Relaxed surfaces of PbLi2Zn3O6 (P31m)

Miller indices refer to the conventional cell with roughly a = 5.7 Å, c = 5.2 Å. A slab's termination, or an adsorbate's site, needn't be the most stable one. Unless it was free, the lattice is the bulk crystal's, which may come from another functional.

A (10-10) slab (6 Li, 18 O, 3 Pb and 9 Zn atoms), relaxed in r2SCAN+rVV10:
36
Lattice="5.2076 0 0 0 5.6362 0 0 0 27.6991" pbc="T T F"
O 4.618 3.721 7.257
O 1.913 0.016 7.37
Li 0.117 5.508 7.36
Zn 2.803 4.084 7.495
Zn 2.633 0.817 8.932
O 4.616 0.803 8.926
Pb 0.052 2.756 8.958
O 2.19 2.827 8.976
O 2.018 0.018 10.599
O 4.647 3.771 10.649
Li 0.086 5.61 10.578
Zn 2.681 3.857 10.746
Zn 2.684 1.026 12.09
O 4.655 0.975 12.139
Li 0.093 2.816 12.218
O 2.019 2.828 12.226
Pb 0.06 0.005 13.85
O 2.204 0.01 13.85
Zn 2.685 3.618 13.85
O 4.654 3.674 13.85
Li 0.093 2.816 15.481
O 2.019 2.828 15.473
Zn 2.684 1.026 15.609
O 4.655 0.975 15.56
O 4.647 3.771 17.05
Zn 2.681 3.857 16.953
O 2.018 0.018 17.1
Li 0.086 5.61 17.121
Pb 0.052 2.756 18.741
O 2.19 2.827 18.723
Zn 2.633 0.817 18.767
O 4.616 0.803 18.773
Zn 2.803 4.084 20.204
O 1.913 0.016 20.329
Li 0.117 5.508 20.339
O 4.618 3.721 20.442

A (10-10) slab (10 Li, 30 O, 5 Pb and 15 Zn atoms), relaxed in r2SCAN+rVV10 with the first 20 atoms held:
60
Lattice="5.2076 0 0 0 5.6362 0 0 0 37.4612" pbc="T T F"
Li 0.088 2.818 15.477
O 2.015 2.818 15.477
Zn 2.676 1.015 15.608
O 4.646 0.983 15.552
Zn 2.676 3.833 16.972
O 4.646 3.801 17.028
Li 0.088 0 17.104
O 2.015 0 17.104
Zn 2.676 0.788 18.731
O 4.646 0.853 18.731
Pb 0.05 2.818 18.731
O 2.195 2.818 18.731
Li 0.088 0 20.358
O 2.015 0 20.358
O 4.646 3.801 20.433
Zn 2.676 3.833 20.489
Zn 2.676 1.015 21.853
O 4.646 0.983 21.91
Li 0.088 2.818 21.985
O 2.015 2.818 21.985
O 4.615 3.721 7.257
O 1.909 0.016 7.373
Li 0.114 5.509 7.359
Zn 2.8 4.084 7.497
Zn 2.631 0.817 8.933
O 4.612 0.805 8.925
Pb 0.05 2.757 8.958
O 2.187 2.827 8.978
O 2.012 0.017 10.6
O 4.643 3.771 10.649
Li 0.081 5.61 10.577
Zn 2.677 3.857 10.749
Zn 2.677 1.026 12.091
O 4.648 0.975 12.136
Li 0.088 2.815 12.218
O 2.014 2.827 12.229
Pb 0.052 0.004 13.846
O 4.647 3.674 13.846
O 2.196 0.005 13.851
Zn 2.678 3.613 13.856
Pb 0.052 0.004 23.615
O 2.196 0.005 23.61
Zn 2.678 3.613 23.605
O 4.647 3.674 23.615
Li 0.088 2.815 25.244
O 2.014 2.827 25.233
O 4.648 0.975 25.325
Zn 2.677 1.026 25.371
Zn 2.677 3.857 26.712
O 4.643 3.771 26.812
O 2.012 0.017 26.862
Li 0.081 5.61 26.885
Zn 2.631 0.817 28.528
O 4.612 0.805 28.536
Pb 0.05 2.757 28.503
O 2.187 2.827 28.483
Zn 2.8 4.084 29.965
O 1.909 0.016 30.089
Li 0.114 5.509 30.102
O 4.615 3.721 30.204
